Relaxed structures from a DFT study of the reaction Cu(acac)2 → Cu(acac)* + acac* (dissociative adsorption) on bare Ru(0001)

They can include metastable forms and reference structures, such as a clean host or a free molecule. Learned potentials proposed many of the starting structures, and made any amorphous part.

A slab (C10CuH14O4Ru64), relaxed in r2SCAN+rVV10 with the first 32 atoms held:
93
Lattice="10.788 0 0 -5.394 9.3427 0 0 0 25" pbc="T T F"
Ru 0 1.557 6
Ru 2.697 1.557 6
Ru 5.394 1.557 6
Ru 8.091 1.557 6
Ru -1.348 3.893 6
Ru 1.349 3.893 6
Ru 4.046 3.893 6
Ru 6.743 3.893 6
Ru -2.697 6.229 6
Ru 0 6.229 6
Ru 2.697 6.229 6
Ru 5.394 6.229 6
Ru -4.045 8.564 6
Ru -1.348 8.564 6
Ru 1.349 8.564 6
Ru 4.046 8.564 6
Ru 1.349 0.779 8.126
Ru 4.045 0.779 8.126
Ru 6.743 0.779 8.126
Ru 9.44 0.779 8.126
Ru 0 3.114 8.126
Ru 2.697 3.114 8.126
Ru 5.394 3.114 8.126
Ru 8.091 3.114 8.126
Ru -1.348 5.45 8.126
Ru 1.349 5.45 8.126
Ru 4.046 5.45 8.126
Ru 6.743 5.45 8.126
Ru -2.697 7.786 8.126
Ru 0 7.786 8.126
Ru 2.697 7.786 8.126
Ru 5.394 7.786 8.126
Ru -1.347 3.887 10.232
Ru 1.341 3.888 10.238
Ru 4.047 3.892 10.235
Ru 6.74 3.903 10.249
Ru -0.011 6.239 10.225
Ru 2.693 6.237 10.239
Ru 1.362 8.56 10.242
Ru 0.005 1.557 10.256
Ru 2.701 1.564 10.264
Ru 5.386 1.558 10.262
Ru 8.097 1.556 10.256
Ru -2.707 6.228 10.253
Ru 5.408 6.25 10.268
Ru -4.047 8.573 10.259
Ru -1.361 8.574 10.259
Ru 4.032 8.559 10.277
Ru 1.354 0.835 12.283
Ru 4.05 0.813 12.289
Ru 6.752 0.811 12.283
Ru 9.43 0.828 12.293
Ru -0.027 3.085 12.292
Ru 5.418 3.077 12.284
Ru 8.114 3.1 12.277
Ru -1.335 5.406 12.266
Ru 1.322 5.413 12.306
Ru 4.022 5.392 12.268
Ru -2.683 7.81 12.32
Ru 0.016 7.818 12.293
Ru 2.738 3.163 12.365
Ru 6.742 5.428 12.356
Ru 5.39 7.834 12.356
Ru 2.667 7.779 12.457
O 3.239 4.561 14.031
H 4.851 8.287 14.091
C 2.084 5.348 14.297
C -3.939 7.167 14.446
O -2.751 7.714 14.427
O 0.303 7.864 14.392
C 2.494 6.771 14.468
C 1.658 7.91 14.542
C 6.637 5.736 14.578
Cu -0.923 6.453 14.566
H 5.614 5.455 14.818
C 5.727 8.083 14.827
H 6.968 0.669 14.944
H 3.458 6.888 14.959
C 7.611 4.814 15.068
H -4.66 9.066 15.068
H 0.914 3.752 15.175
O -1.928 5.015 15.166
H 6.117 3.266 15.323
C 2.056 9.116 15.348
H 7.817 2.719 15.386
H 3.134 9.275 15.36
C 1.34 4.718 15.454
C 7.126 3.519 15.651
H 5.171 7.671 15.675
H 0.527 5.354 15.819
H 2.045 4.566 16.282
H 1.697 8.987 16.378
H 7.134 3.619 16.743

A slab (C10CuH14O4Ru64), relaxed in r2SCAN+rVV10 with the first 32 atoms held:
93
Lattice="10.788 0 0 -5.394 9.3427 0 0 0 25" pbc="T T F"
Ru 0 1.557 6
Ru 2.697 1.557 6
Ru 5.394 1.557 6
Ru 8.091 1.557 6
Ru -1.348 3.893 6
Ru 1.349 3.893 6
Ru 4.046 3.893 6
Ru 6.743 3.893 6
Ru -2.697 6.229 6
Ru 0 6.229 6
Ru 2.697 6.229 6
Ru 5.394 6.229 6
Ru -4.045 8.564 6
Ru -1.348 8.564 6
Ru 1.349 8.564 6
Ru 4.046 8.564 6
Ru 1.349 0.779 8.126
Ru 4.045 0.779 8.126
Ru 6.743 0.779 8.126
Ru 9.44 0.779 8.126
Ru 0 3.114 8.126
Ru 2.697 3.114 8.126
Ru 5.394 3.114 8.126
Ru 8.091 3.114 8.126
Ru -1.348 5.45 8.126
Ru 1.349 5.45 8.126
Ru 4.046 5.45 8.126
Ru 6.743 5.45 8.126
Ru -2.697 7.786 8.126
Ru 0 7.786 8.126
Ru 2.697 7.786 8.126
Ru 5.394 7.786 8.126
Ru 8.086 1.549 10.243
Ru -0.008 1.558 10.236
Ru 2.694 1.574 10.247
Ru 4.048 3.89 10.231
Ru -2.718 6.234 10.237
Ru 1.335 8.571 10.247
Ru 5.379 1.573 10.256
Ru -1.354 3.897 10.267
Ru 1.357 3.888 10.262
Ru 6.734 3.898 10.258
Ru 0.001 6.231 10.256
Ru 2.695 6.223 10.255
Ru 5.393 6.222 10.271
Ru -4.052 8.559 10.258
Ru -1.351 8.569 10.258
Ru 4.039 8.569 10.26
Ru 9.426 0.737 12.283
Ru 1.338 0.753 12.274
Ru 4.07 0.78 12.289
Ru 6.724 0.758 12.291
Ru 0.017 3.068 12.296
Ru 5.384 3.09 12.303
Ru 8.086 3.07 12.302
Ru -1.395 5.511 12.293
Ru 1.324 5.488 12.307
Ru 4.039 5.464 12.285
Ru -2.703 7.814 12.278
Ru -0.005 7.832 12.284
Ru 2.699 7.811 12.283
Ru 5.352 7.8 12.288
Ru 2.678 3.107 12.5
Ru 6.7 5.47 12.489
C 1.74 2.632 14.437
O 0.387 2.818 14.388
O -1.849 5.779 14.377
C -3.209 5.932 14.418
O 8.2 3.019 14.461
O 1.184 5.554 14.458
Cu -0.728 4.3 14.564
C 6.65 4.809 14.614
H 1.458 0.521 14.706
C 2.681 3.721 14.666
H -2.96 8.024 14.811
C 7.083 3.478 14.89
C 2.295 5.074 14.885
H 3.098 1.081 15.121
H 3.61 3.424 15.137
H 5.719 5.091 15.091
H 6.178 7.435 15.125
C 2.038 1.339 15.153
H 3.397 6.869 15.225
C -3.549 7.184 15.192
H 6.109 1.647 15.367
C 6.34 2.601 15.85
C 3.093 5.974 15.779
H 1.704 1.424 16.196
H 5.428 3.059 16.229
H 3.968 5.486 16.205
H -3.268 7.043 16.244
H 2.438 6.309 16.588
H 7.007 2.381 16.689

A slab (C10CuH14O4Ru64), relaxed in r2SCAN+rVV10 with the first 32 atoms held:
93
Lattice="10.788 0 0 -5.394 9.3427 0 0 0 25" pbc="T T F"
Ru 0 1.557 6
Ru 2.697 1.557 6
Ru 5.394 1.557 6
Ru 8.091 1.557 6
Ru -1.348 3.893 6
Ru 1.349 3.893 6
Ru 4.046 3.893 6
Ru 6.743 3.893 6
Ru -2.697 6.229 6
Ru 0 6.229 6
Ru 2.697 6.229 6
Ru 5.394 6.229 6
Ru -4.045 8.564 6
Ru -1.348 8.564 6
Ru 1.349 8.564 6
Ru 4.046 8.564 6
Ru 1.349 0.779 8.126
Ru 4.045 0.779 8.126
Ru 6.743 0.779 8.126
Ru 9.44 0.779 8.126
Ru 0 3.114 8.126
Ru 2.697 3.114 8.126
Ru 5.394 3.114 8.126
Ru 8.091 3.114 8.126
Ru -1.348 5.45 8.126
Ru 1.349 5.45 8.126
Ru 4.046 5.45 8.126
Ru 6.743 5.45 8.126
Ru -2.697 7.786 8.126
Ru 0 7.786 8.126
Ru 2.697 7.786 8.126
Ru 5.394 7.786 8.126
Ru -1.352 3.887 10.23
Ru 1.345 3.898 10.245
Ru 6.738 3.886 10.241
Ru -4.064 8.565 10.243
Ru -0.011 1.555 10.259
Ru 2.696 1.563 10.265
Ru 5.382 1.56 10.255
Ru 8.088 1.56 10.255
Ru 4.034 3.904 10.25
Ru -2.701 6.23 10.253
Ru 0.006 6.232 10.261
Ru 2.697 6.233 10.264
Ru 5.391 6.236 10.26
Ru -1.344 8.566 10.252
Ru 1.344 8.564 10.256
Ru 4.055 8.557 10.272
Ru 1.335 0.821 12.294
Ru 4.049 0.821 12.289
Ru 6.728 0.828 12.278
Ru 9.422 0.821 12.288
Ru -0.027 3.106 12.275
Ru 2.711 3.116 12.291
Ru 5.374 3.099 12.288
Ru 8.093 3.075 12.283
Ru -1.354 5.41 12.265
Ru 4.04 5.424 12.293
Ru 6.749 5.4 12.308
Ru -2.72 7.815 12.283
Ru -0.032 7.803 12.348
Ru 2.698 7.82 12.31
Ru 1.337 5.434 12.38
Ru 5.371 7.783 12.508
O -3.066 7.929 14.357
C -4.401 8.212 14.395
H 2.95 8.205 14.351
H 1.342 1.006 14.542
O 6.71 5.249 14.458
C 0.957 7.225 14.507
O -0.249 7.7 14.457
C 1.241 5.803 14.609
Cu -2.075 6.331 14.594
C 5.377 7.195 14.684
H 2.265 5.579 14.893
C 5.692 5.835 14.958
C 2.024 8.181 14.972
H 1.623 9.194 15
C 0.781 0.205 15.062
H -0.272 0.488 15.098
C 0.304 4.827 15.067
O -0.961 4.94 15.108
H 4.524 7.568 15.233
H 1.85 3.339 15.336
H 0.171 2.749 15.502
H 4.537 4.129 15.479
C 0.849 3.579 15.696
C 4.904 5.043 15.956
H 2.37 7.885 15.972
H 1.2 0.171 16.077
H 4.072 5.604 16.381
H 0.885 3.735 16.78
H 5.578 4.732 16.76

A slab (C10CuH14O4Ru64), relaxed in r2SCAN+rVV10 with the first 32 atoms held:
93
Lattice="10.788 0 0 -5.394 9.3427 0 0 0 25" pbc="T T F"
Ru 0 1.557 6
Ru 2.697 1.557 6
Ru 5.394 1.557 6
Ru 8.091 1.557 6
Ru -1.348 3.893 6
Ru 1.348 3.893 6
Ru 4.045 3.893 6
Ru 6.743 3.893 6
Ru -2.697 6.228 6
Ru 0 6.228 6
Ru 2.697 6.228 6
Ru 5.394 6.228 6
Ru -4.045 8.564 6
Ru -1.348 8.564 6
Ru 1.348 8.564 6
Ru 4.045 8.564 6
Ru 1.348 0.779 8.126
Ru 4.045 0.779 8.126
Ru 6.743 0.779 8.126
Ru 9.44 0.779 8.126
Ru 0 3.114 8.126
Ru 2.697 3.114 8.126
Ru 5.394 3.114 8.126
Ru 8.091 3.114 8.126
Ru -1.348 5.45 8.126
Ru 1.348 5.45 8.126
Ru 4.045 5.45 8.126
Ru 6.743 5.45 8.126
Ru -2.697 7.786 8.126
Ru 0 7.786 8.126
Ru 2.697 7.786 8.126
Ru 5.394 7.786 8.126
Ru -0.013 1.564 10.248
Ru 1.344 3.885 10.244
Ru 4.037 3.894 10.236
Ru 6.739 3.91 10.247
Ru -2.695 6.226 10.231
Ru 1.327 8.57 10.237
Ru 2.69 1.562 10.261
Ru 5.388 1.552 10.258
Ru 8.089 1.562 10.258
Ru -1.363 3.908 10.256
Ru -0.008 6.235 10.259
Ru 2.691 6.233 10.267
Ru 5.402 6.223 10.262
Ru -4.048 8.559 10.255
Ru -1.349 8.558 10.271
Ru 4.046 8.567 10.256
Ru 1.351 0.804 12.283
Ru 4.003 0.794 12.289
Ru 6.736 0.807 12.278
Ru 9.434 0.825 12.284
Ru -0.018 3.094 12.29
Ru 2.684 3.073 12.284
Ru 5.384 3.09 12.274
Ru 8.115 3.116 12.289
Ru -1.36 5.426 12.3
Ru 1.343 5.408 12.303
Ru 4.062 5.404 12.296
Ru -2.703 7.8 12.284
Ru 2.65 7.847 12.294
Ru 5.37 7.822 12.307
Ru 6.725 5.443 12.503
Ru -0.043 7.805 12.492
C 5.786 4.967 14.437
O 4.433 5.157 14.391
O 2.197 8.112 14.382
C 0.838 8.271 14.419
O 1.438 5.354 14.465
O 5.251 7.894 14.459
Cu 3.313 6.632 14.559
C -0.097 7.154 14.623
H 5.494 2.855 14.695
C 6.732 6.05 14.672
H 6.494 1.021 14.799
C 0.331 5.824 14.904
C 6.351 7.403 14.897
H 4.84 0.443 15.117
H 7.136 3.406 15.118
C 6.077 3.669 15.148
H -3.13 5.745 15.146
H -1.026 7.444 15.101
C 5.899 0.186 15.185
H -3.221 9.127 15.183
H -0.804 4.073 15.301
C -0.428 4.945 15.849
C -3.626 8.302 15.781
H 6.18 0.052 16.238
H 5.739 3.749 16.19
H -1.256 5.457 16.338
H -2.815 7.782 16.288
H -4.297 8.749 16.519
H 0.269 4.566 16.601

A slab (C10CuH14O4Ru64), relaxed in r2SCAN+rVV10 with the first 32 atoms held:
93
Lattice="10.788 0 0 -5.394 9.3427 0 0 0 25" pbc="T T F"
Ru 0 1.557 6
Ru 2.697 1.557 6
Ru 5.394 1.557 6
Ru 8.091 1.557 6
Ru -1.348 3.893 6
Ru 1.348 3.893 6
Ru 4.045 3.893 6
Ru 6.743 3.893 6
Ru -2.697 6.228 6
Ru 0 6.228 6
Ru 2.697 6.228 6
Ru 5.394 6.228 6
Ru -4.045 8.564 6
Ru -1.348 8.564 6
Ru 1.348 8.564 6
Ru 4.045 8.564 6
Ru 1.348 0.779 8.126
Ru 4.045 0.779 8.126
Ru 6.743 0.779 8.126
Ru 9.44 0.779 8.126
Ru 0 3.114 8.126
Ru 2.697 3.114 8.126
Ru 5.394 3.114 8.126
Ru 8.091 3.114 8.126
Ru -1.348 5.45 8.126
Ru 1.348 5.45 8.126
Ru 4.045 5.45 8.126
Ru 6.743 5.45 8.126
Ru -2.697 7.786 8.126
Ru 0 7.786 8.126
Ru 2.697 7.786 8.126
Ru 5.394 7.786 8.126
Ru 0.003 1.547 10.238
Ru 5.386 1.559 10.238
Ru -1.358 3.89 10.24
Ru 4.043 3.889 10.248
Ru -0.002 6.24 10.248
Ru 1.34 8.572 10.241
Ru 4.045 8.564 10.248
Ru 2.697 1.561 10.253
Ru 8.09 1.565 10.251
Ru 1.351 3.884 10.259
Ru 6.739 3.895 10.257
Ru -2.7 6.231 10.257
Ru 2.694 6.224 10.266
Ru 5.393 6.231 10.255
Ru -4.041 8.566 10.268
Ru -1.35 8.571 10.261
Ru 1.346 0.74 12.288
Ru 9.416 0.736 12.283
Ru 4.052 0.806 12.287
Ru 6.758 0.805 12.288
Ru 5.406 3.114 12.295
Ru 8.05 3.101 12.291
Ru 1.267 5.439 12.32
Ru -1.31 5.454 12.3
Ru 4.109 5.453 12.305
Ru 6.707 5.458 12.295
Ru -2.719 7.787 12.301
Ru 0.014 7.836 12.343
Ru 2.72 7.841 12.284
Ru 5.403 7.801 12.309
Ru -0.024 3.048 12.36
Ru 2.716 3.152 12.389
O -0.109 5.169 14.135
Cu 2.72 6.351 14.256
O 2.622 3.828 14.419
C -0.469 3.918 14.442
O 0.431 7.777 14.399
C 0.432 2.818 14.547
C 1.877 2.801 14.646
H -2.014 8.529 14.716
H 8.233 4.42 14.752
H -2.133 6.782 14.901
H -0.033 1.924 14.951
H 3.533 1.547 15.188
H 8.665 2.762 15.229
C -1.772 3.795 15.192
H 1.941 0.735 15.29
C 2.479 1.672 15.439
C -1.743 7.693 15.373
C -0.255 7.582 15.455
O 2.579 6.691 16.09
H -1.604 4.142 16.22
H -2.221 7.813 16.345
H 2.406 1.942 16.5
C 0.332 7.267 16.689
C 1.658 6.886 16.942
H -0.331 7.273 17.544
C 2.071 6.647 18.371
H 2.456 5.63 18.469
H 2.895 7.321 18.614
H 1.26 6.802 19.079
